Relaxed surfaces of Ag2MgSnS4 (P-42m)

Miller indices refer to the conventional cell with roughly a = 5.7 Å, c = 6.0 Å. A slab's termination, or an adsorbate's site, needn't be the most stable one. Unless it was free, the lattice is the bulk crystal's, which may come from another functional.

A (001) slab (6 Ag, 3 Mg, 12 S and 3 Sn atoms), relaxed in r2SCAN:
24
Lattice="5.6502 0 0 0 5.6502 0 0 0 32.3407" pbc="T T F"
Ag 0 2.825 8.367
S 1.578 1.147 8.747
S 4.072 4.503 8.747
Mg 2.825 2.825 10.136
Sn 0 0 10.212
S 4.289 1.456 11.598
S 1.361 4.194 11.598
Ag 2.825 0 13.078
Ag 0 2.825 13.287
S 1.433 1.357 14.766
S 4.217 4.293 14.766
Sn 0 0 16.17
Mg 2.825 2.825 16.17
S 4.293 1.433 17.574
S 1.357 4.217 17.574
Ag 2.825 0 19.054
Ag 0 2.825 19.263
S 1.456 1.361 20.743
S 4.194 4.289 20.743
Sn 0 0 22.128
Mg 2.825 2.825 22.204
S 4.503 1.578 23.593
S 1.147 4.072 23.593
Ag 2.825 0 23.974

A (001) slab (6 Ag, 3 Mg, 12 S and 3 Sn atoms), relaxed in r2SCAN with the first 12 atoms held:
24
Lattice="5.6502 0 0 0 5.6502 0 0 0 30.754" pbc="T T F"
S 4.254 1.396 11.594
S 1.396 4.254 11.594
Ag 2.825 0 13.18
Ag 0 2.825 13.18
S 1.396 1.396 14.767
S 4.254 4.254 14.767
Sn 0 0 16.17
Mg 2.825 2.825 16.17
S 4.254 1.396 17.574
S 1.396 4.254 17.574
Ag 2.825 0 19.16
Ag 0 2.825 19.16
Ag 2.825 0 7.368
Ag 0 2.825 7.368
S 1.466 1.466 8.647
S 4.185 4.185 8.647
Sn 0 0 10.166
Mg 2.825 2.825 10.228
S 1.401 1.401 20.649
S 4.249 4.249 20.649
Sn 0 0 22.147
Mg 2.825 2.825 22.147
S 4.271 1.379 23.48
S 1.379 4.271 23.48
